Relaxed crystal structures

GeO2 (I4132), relaxed in PBE:
{"group": "I4_132", "cell": {"a": 10.523}, "sites": [["Ge", "12c", 0.125, 0, 0.25], ["O", "24h", 0.125, 0.2372, 0.0128]]}

GeO2 (F222), relaxed in PBE:
{"group": "F222", "cell": {"a": 13.717, "b": 7.897, "c": 17.311}, "sites": [["Ge", "16k", 0.0768, 0.1344, 0.0606], ["Ge", "8h", 0.25, 0.25, 0.1761], ["O", "16k", 0.1456, 0.2724, 0.1177], ["O", "8e", 0.15, 0, 0], ["O", "8f", 0, 0.26, 0], ["O", "8g", 0, 0, 0.1179], ["O", "8i", 0.25, 0.4124, 0.25]]}

GeO2 (I-4m2), relaxed in PBE:
{"group": "I-4m2", "cell": {"a": 7.707, "c": 13.035}, "sites": [["Ge", "2a", 0, 0, 0], ["Ge", "8i", 0.2057, 0, 0.2114], ["O", "8i", 0.1906, 0, 0.0758], ["O", "4e", 0, 0, 0.271], ["O", "8h", 0.3076, 0.8076, 0.25]]}

GeO2 (P1), relaxed in PBE:
{"group": "P1", "cell": {"a": 6.246, "b": 8.076, "c": 9.556, "alpha": 100.4, "beta": 103.55, "gamma": 74.98}, "sites": [["Ge", "1a", 0.8978, 0.0716, 0.1687], ["Ge", "1a", 0.739, 0.173, 0.4029], ["Ge", "1a", 0.5826, 0.2968, 0.6368], ["Ge", "1a", 0.0505, 0.7903, 0.9108], ["Ge", "1a", 0.1941, 0.4747, 0.8065], ["Ge", "1a", -0.0024, 0.187, 0.9014], ["O", "1a", 0.9196, 0.8654, 0.0636], ["O", "1a", 1.0044, 0.2085, 0.0901], ["O", "1a", 0.0677, 0.9657, 0.8296], ["O", "1a", 0.0145, 0.0686, 0.3605], ["O", "1a", 0.6191, 0.166, 0.2106], ["O", "1a", 0.6084, 0.092, 0.5184], ["O", "1a", 0.7202, 0.3753, 0.5233], ["O", "1a", 0.3163, 0.6318, 0.9407], ["O", "1a", 0.9246, 0.6301, 0.7837], ["O", "1a", 0.7182, 0.2863, 0.8208], ["O", "1a", 0.3055, 0.4158, 0.6456], ["O", "1a", 0.2047, 0.2793, 0.8695]]}
